Relaxed surfaces of Y4GaN3 (P63/mmc)

Miller indices refer to the conventional cell with roughly a = 3.5 Å, c = 26.3 Å. A slab's termination, or an adsorbate's site, needn't be the most stable one. Unless it was free, the lattice is the bulk crystal's, which may come from another functional.

A (1 0 -1 10) slab (12 Ga, 36 N and 48 Y atoms), relaxed in r2SCAN with the first 34 atoms held:
96
Lattice="3.4836 0 0 0 39.9407 0 0 0 27.1624" pbc="T T F"
N 1.742 15.413 11.604
N 0 35.383 11.604
Ga 0 25.018 11.934
Y 0 32.96 11.88
Y 0 17.076 11.987
N 0 30.462 12.07
Y 1.742 8.136 12.423
Y 0 28.106 12.423
N 1.742 18.815 12.457
N 0 9.732 12.729
Y 1.742 0.441 12.762
Y 0 20.411 12.762
N 1.742 38.026 13.116
Y 1.742 11.471 13.198
Ga 1.742 3.529 13.252
Y 1.742 35.528 13.305
N 0 13.134 13.581
N 1.742 33.104 13.581
Ga 1.742 22.739 13.911
Y 1.742 30.681 13.857
Y 1.742 14.798 13.964
N 1.742 28.183 14.047
Y 0 5.857 14.401
N 0 16.536 14.434
Y 1.742 25.827 14.401
N 1.742 7.453 14.706
Y 1.742 18.133 14.739
Y 0 38.103 14.739
N 0 35.747 15.093
Ga 0 1.25 15.229
Y 0 9.192 15.175
Y 0 33.249 15.282
N 1.742 10.855 15.558
N 0 30.826 15.558
N 0 39.553 7.933
Y 0 37.458 8.053
Y 0 21.739 8.181
Y 0 32.881 8.413
N 0 34.961 8.415
Y 1.742 12.836 8.515
N 1.742 23.306 8.507
Y 1.742 4.751 8.641
Y 0 24.925 8.738
N 0 14.232 8.877
Y 1.742 0.295 9.028
Ga 0 28.063 9.122
Y 1.742 16.027 9.335
N 1.742 2.82 9.435
Ga 1.742 7.915 9.445
N 1.742 37.583 9.608
N 0 17.591 9.73
Y 1.742 35.253 9.899
Y 1.742 19.265 10.02
N 1.742 32.651 9.955
Y 0 10.365 10.422
N 0 21.054 10.406
Y 1.742 30.353 10.442
Ga 1.742 26.588 10.472
Ga 0 6.219 10.669
N 1.742 12.007 10.676
Y 0 2.711 10.81
Y 1.742 22.729 10.822
N 0 0.375 11.261
Y 0 13.728 11.254
Y 0 37.894 11.296
Y 0 28.353 15.818
Y 0 12.551 15.908
N 0 25.883 16.139
Y 0 23.383 16.311
Y 1.742 3.636 16.427
Ga 0 20.167 16.382
N 1.742 14.279 16.492
N 0 5.188 16.594
Y 0 15.93 16.74
Y 1.742 35.78 16.722
Ga 1.742 39.12 17.035
Y 1.742 30.958 17.196
N 1.742 33.452 17.221
Y 1.742 6.949 17.335
N 0 8.764 17.426
N 1.742 28.558 17.649
Ga 1.742 18.452 17.711
N 1.742 23.566 17.726
Y 1.742 10.235 17.84
Y 1.742 25.887 17.764
Ga 0 37.696 18.228
N 0 12.079 18.286
Y 0 1.305 18.359
N 1.742 2.69 18.551
Y 1.742 13.447 18.648
Y 1.742 21.579 18.589
Y 0 33.27 18.741
N 0 31.113 18.759
Y 0 28.934 19.123
Y 0 4.63 19.184
N 1.742 5.862 19.167

A (1 0 -1 11) slab (12 Ga, 36 N and 48 Y atoms), relaxed in r2SCAN with the first 36 atoms held:
96
Lattice="3.4836 0 0 1.7418 42.2657 0 0 0 26.0537" pbc="T T F"
Y 1.742 1.723 10.926
Y 3.484 10.675 10.909
Y 3.484 18.377 10.93
N 3.484 3.367 11.387
Y 1.742 5.011 11.847
Y 1.742 30.623 11.843
Y 1.742 38.325 11.865
N 1.742 28.254 12.086
Ga 1.742 12.947 12.165
Y 1.742 25.749 12.158
N 3.484 39.905 12.244
N 1.742 23.316 12.321
N 3.484 6.726 12.397
Y 1.742 20.882 12.483
Ga 1.742 33.685 12.476
N 1.742 18.378 12.556
Y 1.742 8.306 12.777
Y 1.742 16.008 12.799
Y 1.742 41.62 12.795
N 1.742 0.998 13.255
Y 3.484 2.642 13.715
Y 3.484 28.255 13.711
Y 3.484 35.957 13.733
Ga 3.484 10.578 14.033
Y 3.484 23.38 14.027
N 3.484 25.885 13.954
N 1.742 37.537 14.112
N 3.484 20.947 14.189
N 1.742 4.357 14.266
Ga 3.484 31.316 14.345
N 3.484 16.009 14.424
Y 3.484 18.514 14.352
Y 3.484 5.937 14.645
Y 3.484 13.639 14.667
Y 3.484 39.252 14.663
N 1.742 40.895 15.123
Y 1.742 34.984 7.82
N 3.484 8.561 8.042
Y 1.742 9.794 8.107
Y 3.484 0.943 8.16
N 1.742 32.94 8.54
N 1.742 2.302 8.592
Y 1.742 30.408 8.553
N 3.484 11.702 8.829
Y 1.742 25.618 8.831
N 1.742 28.094 8.789
Ga 1.742 38.087 8.899
Y 1.742 21.049 9.015
Y 3.484 4.12 9.129
Y 1.742 13.081 9.069
N 1.742 23.212 9.074
Ga 1.742 16.614 9.28
N 1.742 5.568 9.622
Y 3.484 7.378 9.811
Y 3.484 33.036 9.944
Y 3.484 40.633 9.96
N 3.484 30.597 10.066
Y 3.484 28.114 10.244
Ga 3.484 36.266 10.176
N 0 -0.002 10.269
N 3.484 25.693 10.317
Ga 3.484 15.16 10.432
N 3.484 20.774 10.509
N 1.742 9.115 10.646
Y 3.484 23.298 10.588
Y 1.742 0.3 15.551
Y 1.742 25.881 15.621
Y 1.742 33.552 15.56
Ga 1.742 29.658 15.758
Y 1.742 20.958 15.915
N 1.742 23.51 16.012
N 3.484 35.202 16.051
N 3.484 2.002 16.213
N 1.742 18.569 16.194
Y 1.742 16.15 16.272
Ga 1.742 7.936 16.504
N 1.742 13.663 16.455
Y 1.742 36.975 16.525
Y 1.742 3.627 16.552
Y 1.742 11.209 16.558
N 3.484 38.632 16.893
Ga 3.484 28.108 16.993
N 3.484 21.036 17.436
Y 1.742 40.179 17.36
Y 3.484 23.182 17.522
Y 3.484 31.259 17.54
Ga 3.484 6.124 17.625
N 3.484 16.164 17.72
Y 3.484 18.641 17.679
N 1.742 32.863 17.844
N 3.484 41.949 17.9
N 3.484 11.329 17.97
Y 3.484 13.846 17.961
Y 3.484 34.415 18.245
Y 3.484 1.063 18.332
Y 3.484 9.335 18.774

A (1 0 -1 12) slab (12 Ga, 36 N and 48 Y atoms), relaxed in r2SCAN with the first 42 atoms held:
96
Lattice="3.4836 0 0 0 44.6735 0 0 0 25.9056" pbc="T T F"
Y 0 10.1 11.013
Y 0 32.436 11.013
Y 0 27.553 11.125
N 0 2.778 11.185
N 0 20.172 11.213
Y 0 22.677 11.246
N 0 25.115 11.185
N 0 30.058 11.157
Y 0 17.794 11.357
Y 0 40.131 11.357
Y 1.742 4.401 11.714
Ga 0 35.469 11.774
N 1.742 41.693 11.803
N 0 6.092 12.336
Ga 1.742 12.317 12.364
Y 0 43.384 12.424
Y 1.742 7.655 12.781
Y 1.742 29.991 12.781
Y 1.742 25.108 12.892
N 1.742 27.614 12.925
N 1.742 0.333 12.953
N 1.742 17.727 12.981
Y 1.742 20.232 13.013
N 1.742 22.67 12.953
Y 1.742 15.349 13.125
Y 1.742 37.686 13.125
Y 0 1.957 13.481
Ga 1.742 33.024 13.542
N 0 39.249 13.57
N 1.742 3.647 14.103
Ga 0 9.872 14.131
Y 1.742 40.939 14.192
Y 0 5.21 14.548
Y 0 27.547 14.548
N 0 15.282 14.749
N 0 20.225 14.72
Y 0 22.663 14.66
N 0 25.169 14.692
N 0 42.562 14.72
Y 0 17.787 14.781
Y 0 12.904 14.892
Y 0 35.241 14.892
Y 0 22.913 7.813
Y 0 27.279 7.788
Y 0 0.471 7.871
N 0 25.079 7.97
N 0 8.108 8.078
Y 1.742 9.338 8.176
N 1.742 1.809 8.372
Ga 0 39.451 8.615
Y 0 3.602 8.972
N 0 11.2 8.987
Y 1.742 34.628 9.166
Y 1.742 12.578 9.287
N 1.742 27.535 9.315
N 1.742 22.615 9.376
Y 1.742 30.131 9.394
N 1.742 5.045 9.517
Ga 1.742 16.254 9.544
Y 1.742 25.1 9.541
Y 1.742 20.29 9.553
N 1.742 32.48 9.621
Y 1.742 42.507 9.553
Y 0 6.838 9.784
Ga 1.742 37.834 9.953
N 0 44.087 9.952
Ga 0 14.723 10.598
Y 1.742 1.125 10.687
N 1.742 8.547 10.715
Ga 0 31.275 14.899
Y 1.742 44.208 15.21
N 1.742 36.856 15.448
N 0 1.184 15.917
Y 0 38.597 15.966
Ga 1.742 29.673 16.081
N 1.742 12.502 16.21
Y 1.742 2.789 16.323
Y 1.742 25.046 16.33
Y 1.742 20.23 16.45
N 1.742 40.249 16.405
Y 1.742 10.434 16.453
N 1.742 17.892 16.514
N 1.742 22.802 16.523
Ga 1.742 6.452 16.719
Y 1.742 32.849 16.737
Y 1.742 15.192 16.844
Y 0 41.765 16.93
N 0 34.429 17.131
Y 1.742 35.974 17.606
N 1.742 43.533 17.553
Ga 0 4.823 17.725
N 0 20.413 17.946
Y 0 0.221 18.006
N 0 15.766 18.004
Y 0 17.856 18.067
Y 0 22.485 18.117

A (1 0 -1 12) slab (12 Ga, 36 N and 48 Y atoms), relaxed in r2SCAN with the first 36 atoms held:
96
Lattice="3.4836 0 0 0 44.6735 0 0 0 25.3726" pbc="T T F"
Ga 1.742 33.024 10.624
N 0 39.249 10.652
N 1.742 3.647 11.185
Ga 0 9.872 11.213
Y 1.742 40.939 11.274
Y 0 5.21 11.631
Y 0 27.547 11.631
Y 0 22.663 11.742
N 0 15.282 11.831
N 0 20.225 11.803
N 0 25.169 11.774
N 0 42.562 11.803
Y 0 17.787 11.863
Y 0 12.904 11.974
Y 0 35.241 11.974
Y 1.742 44.185 12.331
Ga 0 30.579 12.392
N 1.742 36.804 12.42
N 0 1.202 12.953
Ga 1.742 7.427 12.981
Y 0 38.494 13.041
Y 1.742 2.765 13.398
Y 1.742 25.102 13.398
Y 1.742 20.219 13.51
N 1.742 22.724 13.542
N 1.742 12.837 13.598
Y 1.742 15.343 13.631
N 1.742 17.781 13.57
N 1.742 40.117 13.57
Y 1.742 10.459 13.742
Y 1.742 32.796 13.742
Y 0 41.741 14.099
Ga 1.742 28.134 14.159
N 0 34.359 14.187
Ga 0 4.982 14.749
N 1.742 43.431 14.72
Y 1.742 1.266 7.847
N 1.742 8.974 7.972
Y 0 10.194 8.016
Y 0 32.083 7.957
Y 0 27.437 8.316
N 0 2.663 8.36
Ga 0 13.776 8.443
Y 0 18.104 8.395
Y 0 22.66 8.408
N 0 29.952 8.444
N 0 20.256 8.549
N 0 25.121 8.47
Y 0 40.214 8.498
Y 1.742 4.365 8.912
Ga 0 35.003 9.034
N 1.742 41.572 9.012
N 0 5.882 9.458
Ga 1.742 12.271 9.543
Y 0 43.304 9.522
Y 1.742 7.605 9.604
N 1.742 27.547 9.831
Y 1.742 29.958 9.845
N 1.742 17.783 9.891
N 1.742 22.676 9.897
Y 1.742 25.089 9.922
N 1.742 0.308 9.951
Y 1.742 20.278 10.072
Y 1.742 15.416 10.203
Y 1.742 37.635 10.189
Y 0 1.915 10.635
Y 1.742 36.091 14.738
Y 0 0.371 15.184
Y 0 22.59 15.169
Y 0 17.728 15.301
N 0 37.698 15.422
Y 0 8.048 15.528
N 0 10.459 15.542
Y 0 12.917 15.45
N 0 15.33 15.476
N 0 20.223 15.482
Ga 0 25.735 15.83
Y 0 30.401 15.768
N 1.742 32.124 15.914
Y 1.742 39.375 15.851
Ga 1.742 3.003 16.338
N 0 41.108 16.361
Y 0 33.641 16.461
N 1.742 17.75 16.824
N 1.742 8.054 16.929
N 1.742 12.885 16.903
Ga 1.742 24.23 16.929
Y 1.742 42.466 16.874
Y 1.742 15.346 16.965
Y 1.742 19.902 16.977
N 1.742 35.343 17.013
Y 1.742 10.57 17.057
Y 1.742 5.923 17.416
Y 1.742 27.812 17.357
N 0 29.032 17.4
Y 0 36.74 17.526

A (1 0 -1 10) slab (12 Ga, 36 N and 48 Y atoms), relaxed in r2SCAN with the first 36 atoms held:
96
Lattice="3.4836 0 0 0 39.9407 0 0 0 27.0797" pbc="T T F"
N 1.742 28.911 11.521
Y 1.742 2.355 11.604
Y 1.742 26.412 11.711
Ga 1.742 34.354 11.657
N 0 4.019 11.987
N 1.742 23.989 11.987
Ga 1.742 13.624 12.317
Y 1.742 21.566 12.263
Y 1.742 5.683 12.37
N 1.742 19.068 12.453
N 0 7.421 12.84
Y 1.742 16.712 12.806
Y 0 36.682 12.806
Y 1.742 9.018 13.145
Y 0 28.988 13.145
N 1.742 38.279 13.112
N 0 26.632 13.499
Y 0 0.077 13.581
Ga 0 32.076 13.635
Y 0 24.134 13.688
N 1.742 1.74 13.964
N 0 21.711 13.964
Y 0 19.287 14.24
Y 0 3.404 14.347
Ga 0 11.346 14.294
N 0 16.789 14.43
N 1.742 5.143 14.817
Y 0 14.433 14.783
Y 1.742 34.404 14.783
Y 0 6.739 15.122
Y 1.742 26.709 15.122
N 0 36 15.089
N 1.742 24.353 15.476
Ga 1.742 29.797 15.612
Y 1.742 37.739 15.558
Y 1.742 21.855 15.665
Y 1.742 7.045 7.751
Y 1.742 30.615 7.797
N 0 8.51 8.143
Ga 1.742 38.088 8.195
N 1.742 28.503 8.26
Y 1.742 26.076 8.41
Y 1.742 10.205 8.578
N 1.742 23.719 8.749
Y 1.742 21.583 8.767
Y 0 1.287 8.879
N 0 11.902 8.898
Y 1.742 13.454 9.089
Y 0 33.496 9.102
N 1.742 2.731 9.262
N 0 31.14 9.413
Ga 1.742 16.699 9.531
Y 0 4.52 9.624
Ga 0 36.657 9.641
Y 0 28.635 9.759
N 1.742 6.24 9.913
N 0 26.24 9.894
N 0 21.329 10.315
Y 0 23.873 10.285
Y 0 7.936 10.46
N 1.742 9.676 10.845
Ga 0 15.199 10.793
Y 0 18.992 10.791
Y 1.742 38.996 10.919
N 0 0.626 11.113
Y 1.742 31.278 11.143
Y 0 11.354 11.211
N 1.742 19.41 15.842
N 0 39.406 15.973
Y 1.742 17.037 16.24
Y 1.742 1.152 16.297
N 1.742 14.442 16.479
Ga 1.742 8.763 16.815
Y 1.742 12.025 16.76
N 0 2.879 16.884
Y 0 24.497 17.037
Y 0 32.214 17.031
N 1.742 33.929 17.001
Y 1.742 4.525 17.12
Ga 0 27.69 17.344
N 0 22.282 17.477
Y 0 35.517 17.465
N 0 16.877 17.664
N 1.742 37.212 17.825
Y 0 19.311 17.93
Y 0 14.718 18.015
Ga 0 7.037 18.092
N 0 12.162 18.161
Y 0 38.79 18.213
N 1.742 0.637 18.673
N 0 31.03 18.803
Y 1.742 29.804 18.868
Y 0 2.041 19.038
Y 0 10.194 19.017
N 1.742 20.057 19.037
Y 1.742 22.063 19.007

A (11-22) slab (12 Ga, 36 N and 48 Y atoms), relaxed in r2SCAN with the first 38 atoms held:
96
Lattice="6.0337 0 0 0 26.4053 0 0 0 25.6594" pbc="T T F"
Y 5.028 11.376 10.921
Y 4.022 24.578 10.921
N 3.017 12.743 11.103
N 0 25.946 11.103
Y 2.011 0.908 11.285
Y 1.006 14.11 11.285
N 4.022 2.389 11.482
N 5.028 15.592 11.482
Y 0 3.654 11.651
Y 3.017 16.857 11.651
Ga 2.011 6.027 11.966
Ga 1.006 19.23 11.966
Y 0 8.399 12.282
Y 3.017 21.602 12.282
N 4.022 9.665 12.451
N 5.028 22.867 12.451
Y 2.011 11.146 12.648
Y 1.006 24.349 12.648
N 0 12.513 12.83
N 3.017 25.716 12.83
Y 5.028 0.678 13.012
Y 4.022 13.881 13.012
N 1.006 2.159 13.209
N 2.011 15.362 13.209
Y 3.017 3.425 13.377
Y 0 16.627 13.377
Ga 5.028 5.797 13.693
Ga 4.022 19 13.693
Y 3.017 8.17 14.009
Y 0 21.372 14.009
N 1.006 9.435 14.177
N 2.011 22.638 14.177
Y 5.028 10.916 14.374
Y 4.022 24.119 14.374
N 3.017 12.283 14.556
N 0 25.486 14.556
Y 2.011 0.448 14.738
Y 1.006 13.651 14.738
N 0.336 0.157 7.941
Y 0.721 14.536 7.917
Y 2.167 1.219 7.953
Y 3.205 16.996 8.013
Y 5.903 3.923 8.107
N 4.057 2.933 8.299
N 5.071 15.986 8.315
Y 5.79 9.092 8.729
Y 3.236 22.205 8.81
Y 0.864 24.865 9.172
N 3.965 10.066 9.262
Y 2.116 11.561 9.264
N 5.044 23.196 9.267
N 0.073 13.089 9.433
Y 5.044 1.095 9.464
N 2.955 26.248 9.485
N 1.003 2.655 9.628
N 2.032 15.753 9.56
Y 4.09 14.363 9.68
Ga 0.475 6.354 9.835
Ga 2.522 19.419 9.8
Y 2.952 3.891 9.921
Y 0.114 17.136 9.911
Y 2.908 8.6 10.54
N 0.961 9.98 10.558
Y 0.126 21.824 10.555
N 2.107 23.1 10.596
Ga 4.398 6.122 11.285
Ga 4.644 19.336 11.262
Ga 1.381 5.702 14.375
Ga 1.627 18.893 14.398
N 3.978 1.844 15.102
Y 5.925 3.223 15.12
N 5.124 15.129 15.064
Y 3.143 16.405 15.104
Y 5.969 7.933 15.738
Y 3.131 21.093 15.749
Ga 3.492 5.47 15.824
Ga 5.539 18.81 15.859
N 4.02 9.169 16.032
Y 1.073 23.866 15.979
N 5.049 22.476 16.099
Y 2.027 10.729 16.196
N 5.972 11.981 16.175
N 3.089 25.14 16.226
Y 5.133 0.263 16.395
N 0.948 1.758 16.397
N 2.027 15.034 16.393
Y 3.881 13.364 16.487
Y 0.22 16.024 16.849
Y 2.773 2.732 16.93
N 2.054 22.244 17.344
N 1.04 8.891 17.36
Y 2.887 7.901 17.552
Y 0.188 21.234 17.646
Y 5.184 10.605 17.707
N 3.353 11.666 17.718
Y 3.738 23.694 17.743

A (11-26) slab (14 Ga, 42 N and 56 Y atoms), relaxed in r2SCAN with the first 38 atoms held:
112
Lattice="6.0337 0 0 0 28.1837 0 0 0 26.6233" pbc="T T F"
Y 0 13.425 11.615
Y 3.017 27.517 11.615
N 3.017 8.925 11.694
N 0 23.017 11.694
Y 0 4.425 11.773
Y 3.017 18.517 11.773
N 4.022 5.61 12.246
Y 1.006 10.206 12.206
N 5.028 19.702 12.246
Y 2.011 24.298 12.206
Ga 5.028 1.556 12.503
Ga 4.022 15.648 12.503
Y 2.011 6.998 12.8
N 5.028 11.594 12.76
Y 1.006 21.09 12.8
N 4.022 25.686 12.76
Y 3.017 12.779 13.233
Y 0 26.871 13.233
N 0 8.279 13.312
N 3.017 22.371 13.312
Y 3.017 3.779 13.39
Y 0 17.871 13.39
Y 4.022 9.56 13.823
Y 5.028 23.652 13.823
N 1.006 4.964 13.864
N 2.011 19.056 13.864
Ga 2.011 0.91 14.12
Ga 1.006 15.002 14.12
Y 5.028 6.352 14.418
N 2.011 10.948 14.377
Y 4.022 20.444 14.418
N 1.006 25.04 14.377
N 3.017 7.633 14.929
Y 0 12.133 14.851
N 0 21.725 14.929
Y 3.017 26.225 14.851
Y 0 3.133 15.008
Y 3.017 17.225 15.008
Y 4.754 8.865 8.089
Y 4.307 22.976 8.091
N 1.749 13.479 8.219
N 1.278 27.612 8.23
Y 0.001 14.568 8.296
Y 3.055 0.483 8.35
Y 5.818 5.626 8.612
Y 3.192 19.776 8.572
N 3.04 10.009 8.698
N 6.014 24.127 8.701
Y 1.181 11.52 8.979
Ga 1.993 17.037 8.964
Y 1.836 25.633 8.968
N 4.103 6.938 9.108
N 4.975 21.046 9.105
Ga 4.739 2.793 9.614
Y 1.987 8.287 9.623
N 5.11 12.943 9.61
Ga 4.388 16.867 9.613
Y 1.036 22.402 9.624
N 3.948 27.027 9.633
Y 3.055 14.081 9.836
Y 6.013 0.003 9.857
N 5.981 9.54 9.944
N 3.078 23.643 9.953
Y 0.081 19.226 10.096
Y 2.982 5.123 10.171
N 0.938 6.206 10.505
Y 4.062 10.91 10.546
N 2.08 20.342 10.549
Y 4.991 25.011 10.548
Ga 2.026 2.258 10.719
Ga 0.67 16.264 10.963
N 2.035 12.198 11.111
N 0.991 26.287 11.119
Y 5.006 7.639 11.227
Y 4.049 21.723 11.22
Y 1.028 8.919 15.397
Y 1.984 23.018 15.403
N 3.999 4.36 15.512
N 5.043 18.455 15.504
Ga 5.363 0.294 15.661
Ga 4.008 14.3 15.905
Y 1.972 5.649 16.078
N 5.096 10.352 16.118
Y 1.042 19.731 16.075
N 3.953 24.399 16.075
Y 3.052 11.435 16.452
Y 5.953 25.516 16.527
N 0.052 7.018 16.679
N 2.956 21.098 16.671
Y 2.979 2.477 16.787
Y 0.021 16.555 16.766
N 0.923 3.615 17.014
Y 4.047 8.271 17
Ga 1.295 13.765 17.009
N 2.086 17.715 16.99
Y 4.998 22.34 16.999
Ga 1.646 27.874 17.011
N 1.931 9.62 17.515
N 1.059 23.696 17.518
Y 4.853 5.038 17.644
Y 4.198 19.109 17.655
Ga 4.041 27.705 17.659
N 2.993 6.549 17.926
N 0.02 20.615 17.922
Y 0.216 10.932 18.012
Y 2.842 24.965 18.051
Y 6.033 1.99 18.327
Y 2.978 16.075 18.273
N 4.284 3.079 18.404
N 4.756 17.13 18.393
Y 1.28 7.693 18.535
Y 1.726 21.765 18.533

A (11-26) slab (14 Ga, 42 N and 56 Y atoms), relaxed in r2SCAN with the first 42 atoms held:
112
Lattice="6.0337 0 0 0 28.1837 0 0 0 26.3666" pbc="T T F"
N 1.006 0.731 11.142
N 2.011 14.823 11.142
Y 5.028 10.227 11.183
Y 4.022 24.319 11.183
Y 3.017 1.917 11.615
Y 0 16.009 11.615
N 3.017 11.508 11.694
N 0 25.6 11.694
Y 0 7.008 11.773
Y 3.017 21.1 11.773
N 4.022 8.194 12.246
Y 1.006 12.789 12.206
N 5.028 22.286 12.246
Y 2.011 26.881 12.206
Ga 5.028 4.14 12.503
Ga 4.022 18.231 12.503
N 4.022 0.085 12.76
Y 2.011 9.581 12.8
N 5.028 14.177 12.76
Y 1.006 23.673 12.8
Y 0 1.271 13.233
Y 3.017 15.363 13.233
N 0 10.863 13.312
N 3.017 24.954 13.312
Y 3.017 6.362 13.39
Y 0 20.454 13.39
Y 4.022 12.144 13.823
Y 5.028 26.235 13.823
N 1.006 7.548 13.864
N 2.011 21.64 13.864
Ga 2.011 3.494 14.12
Ga 1.006 17.586 14.12
Y 5.028 8.936 14.418
N 2.011 13.531 14.377
Y 4.022 23.027 14.418
N 1.006 27.623 14.377
Y 3.017 0.625 14.851
N 3.017 10.217 14.929
Y 0 14.717 14.851
N 0 24.309 14.929
Y 0 5.716 15.008
Y 3.017 19.808 15.008
Y 4.744 11.482 8.077
Y 4.306 25.574 8.077
N 1.275 1.99 8.23
N 1.742 16.082 8.23
Y 3.032 3.069 8.294
Y 6.019 17.161 8.294
Y 5.869 8.27 8.558
Y 3.182 22.362 8.558
N 3.039 12.631 8.705
N 6.011 26.723 8.705
Y 1.841 0.031 8.98
Ga 1.055 5.54 8.969
Y 1.176 14.123 8.98
Ga 1.962 19.631 8.969
N 4.086 9.551 9.09
N 4.965 23.643 9.09
N 3.953 1.45 9.612
Ga 4.684 5.39 9.563
Y 1.992 10.897 9.623
N 5.098 15.542 9.612
Ga 4.367 19.482 9.563
Y 1.024 24.989 9.623
Y 6.005 2.598 9.846
Y 3.045 16.69 9.846
N 5.975 12.148 9.95
N 3.076 26.24 9.95
Y 2.948 7.729 10.099
Y 0.069 21.821 10.099
N 0.941 8.841 10.543
Y 4.061 13.509 10.548
N 2.075 22.933 10.543
Y 4.99 27.6 10.548
Ga 2.397 4.767 10.951
Ga 0.62 18.859 10.951
Y 1.027 11.499 15.398
Y 1.99 25.59 15.398
N 4.006 6.953 15.511
N 5.045 21.044 15.511
Ga 5.035 2.795 15.908
Ga 4.016 16.886 15.908
Y 1.974 8.23 16.078
N 5.095 12.937 16.12
Y 1.043 22.321 16.078
N 3.955 27.029 16.12
Y 3.052 14.019 16.452
Y 5.999 28.111 16.452
N 0.054 9.606 16.68
N 2.963 23.698 16.68
Y 2.994 5.055 16.771
Y 0.023 19.147 16.771
Ga 1.717 2.263 17.005
N 0.926 6.218 16.993
Y 4.049 10.85 17.005
Ga 1.3 16.355 17.005
N 2.091 20.31 16.993
Y 5.002 24.942 17.005
N 1.931 12.206 17.514
N 1.086 26.298 17.514
Y 4.85 7.607 17.652
Y 4.2 21.699 17.652
N 2.992 9.132 17.929
N 0.024 23.224 17.929
Y 0.216 13.517 18.012
Y 2.801 27.609 18.012
Y 0.034 4.575 18.277
Y 2.983 18.667 18.277
N 4.291 5.632 18.398
N 4.76 19.724 18.398
Y 1.279 10.276 18.535
Y 1.738 24.367 18.535

A (11-22) slab (12 Ga, 36 N and 48 Y atoms), relaxed in r2SCAN with the first 36 atoms held:
96
Lattice="6.0337 0 0 0 26.4053 0 0 0 25.4623" pbc="T T F"
N 4.022 9.665 10.906
N 5.028 22.867 10.906
Y 2.011 11.146 11.103
Y 1.006 24.349 11.103
N 0 12.513 11.285
N 3.017 25.716 11.285
Y 5.028 0.678 11.467
Y 4.022 13.881 11.467
N 1.006 2.159 11.664
N 2.011 15.362 11.664
Y 3.017 3.425 11.833
Y 0 16.627 11.833
Ga 5.028 5.797 12.148
Ga 4.022 19 12.148
Y 3.017 8.17 12.464
Y 0 21.372 12.464
N 1.006 9.435 12.633
N 2.011 22.638 12.633
Y 5.028 10.916 12.83
Y 4.022 24.119 12.83
N 3.017 12.283 13.012
N 0 25.486 13.012
Y 2.011 0.448 13.194
Y 1.006 13.651 13.194
N 4.022 1.929 13.391
N 5.028 15.132 13.391
Y 0 3.195 13.559
Y 3.017 16.397 13.559
Ga 2.011 5.567 13.875
Ga 1.006 18.77 13.875
Y 0 7.94 14.191
Y 3.017 21.142 14.191
N 4.022 9.205 14.359
N 5.028 22.408 14.359
Y 2.011 10.686 14.556
Y 1.006 23.889 14.556
Y 1.681 11.616 7.749
Y 1.336 24.818 7.749
Y 4.984 1.089 8.078
N 6 12.891 8.092
Y 4.067 14.292 8.078
N 3.05 26.094 8.092
Y 2.723 3.735 8.249
Y 0.293 16.938 8.249
N 0.916 2.625 8.452
N 2.101 15.828 8.452
Y 2.896 8.7 9.018
Y 0.121 21.903 9.018
N 1.073 9.975 9.246
N 1.944 23.178 9.246
Y 5.018 11.388 9.432
N 2.992 12.741 9.4
Y 4.032 24.591 9.432
N 0.025 25.944 9.4
Y 1.987 0.936 9.739
N 3.966 2.34 9.75
Y 1.03 14.139 9.739
N 5.084 15.543 9.75
Ga 3.609 6.009 10.044
Ga 5.442 19.212 10.044
Y 5.896 3.664 10.078
Y 3.154 16.867 10.078
Y 5.971 8.416 10.699
Y 3.079 21.619 10.699
Ga 1.399 5.907 11.398
Ga 1.618 19.11 11.398
Ga 4.398 5.468 14.566
Ga 4.653 18.67 14.566
N 0.033 12.066 14.83
N 2.984 25.268 14.83
Y 4.976 0.217 14.941
Y 4.075 13.419 14.941
N 0.938 1.63 15.269
Y 2.876 2.984 15.31
N 2.079 14.833 15.269
Y 0.141 16.187 15.31
Ga 0.501 5.25 15.981
Y 2.961 7.715 15.965
N 0.941 8.916 16.021
Ga 2.516 18.453 15.981
Y 0.056 20.917 15.965
N 2.076 22.118 16.021
N 2.973 11.884 16.204
N 0.044 25.086 16.204
Y 4.793 10.398 16.267
Y 4.258 23.601 16.267
Y 1.105 13.167 16.535
Y 1.912 26.37 16.535
N 3.938 1.582 16.604
N 5.113 14.785 16.604
Y 5.754 2.552 17.093
Y 3.296 15.755 17.093
N 4.285 8.554 17.46
N 4.765 21.757 17.46
Y 0.113 7.737 17.676
Y 2.904 20.94 17.676

A (10-14) slab (8 Ga, 24 N and 32 Y atoms), relaxed in r2SCAN with the first 24 atoms held:
64
Lattice="3.4836 0 0 0 28.8224 0 0 0 26.9944" pbc="T T F"
N 1.742 11.547 11.504
Y 0 9.769 11.792
N 0 19.476 11.837
N 1.742 8.096 12.127
N 1.742 22.507 12.127
N 0 25.537 12.417
Y 0 6.422 12.463
N 1.742 4.644 12.751
Ga 1.742 0.469 13.041
Y 0 3.064 13.129
Y 0 17.475 13.129
Y 1.742 20.412 13.376
Y 0 23.338 13.618
Y 1.742 11.865 13.865
Y 1.742 26.276 13.865
Ga 0 14.459 13.954
N 0 10.284 14.244
Y 1.742 8.506 14.531
N 1.742 18.213 14.577
N 0 6.832 14.867
N 0 21.244 14.867
Y 1.742 5.159 15.203
N 1.742 24.274 15.157
N 0 3.381 15.49
Y 0 19.882 7.727
Y 1.742 22.928 8.045
Y 1.742 14.295 8.324
Ga 0 16.842 8.626
N 0 12.811 8.836
N 1.742 20.702 8.987
Y 1.742 11.03 9.189
N 0 23.477 9.282
N 0 9.396 9.496
Y 1.742 7.708 9.799
N 1.742 26.67 10.007
N 0 5.986 10.13
Y 1.742 4.425 10.359
Y 1.742 18.74 10.418
Ga 0 1.803 10.537
Y 0 21.674 10.711
Y 1.742 24.736 10.834
Y 0 27.602 10.802
Ga 1.742 15.835 10.902
Y 0 13.219 11.152
Y 1.742 1.71 15.842
Ga 0 27.916 16.092
Y 1.742 16.148 16.193
Y 0 19.014 16.16
Y 1.742 22.077 16.283
Ga 1.742 13.125 16.457
Y 0 10.503 16.635
Y 0 25.011 16.576
N 1.742 8.942 16.864
N 0 17.08 16.988
Y 0 7.22 17.196
N 1.742 5.532 17.498
N 1.742 20.274 17.712
Y 0 3.898 17.806
N 0 23.049 18.007
N 1.742 2.117 18.159
Ga 1.742 26.908 18.368
Y 0 0.633 18.67
Y 0 20.822 18.949
Y 1.742 23.868 19.268
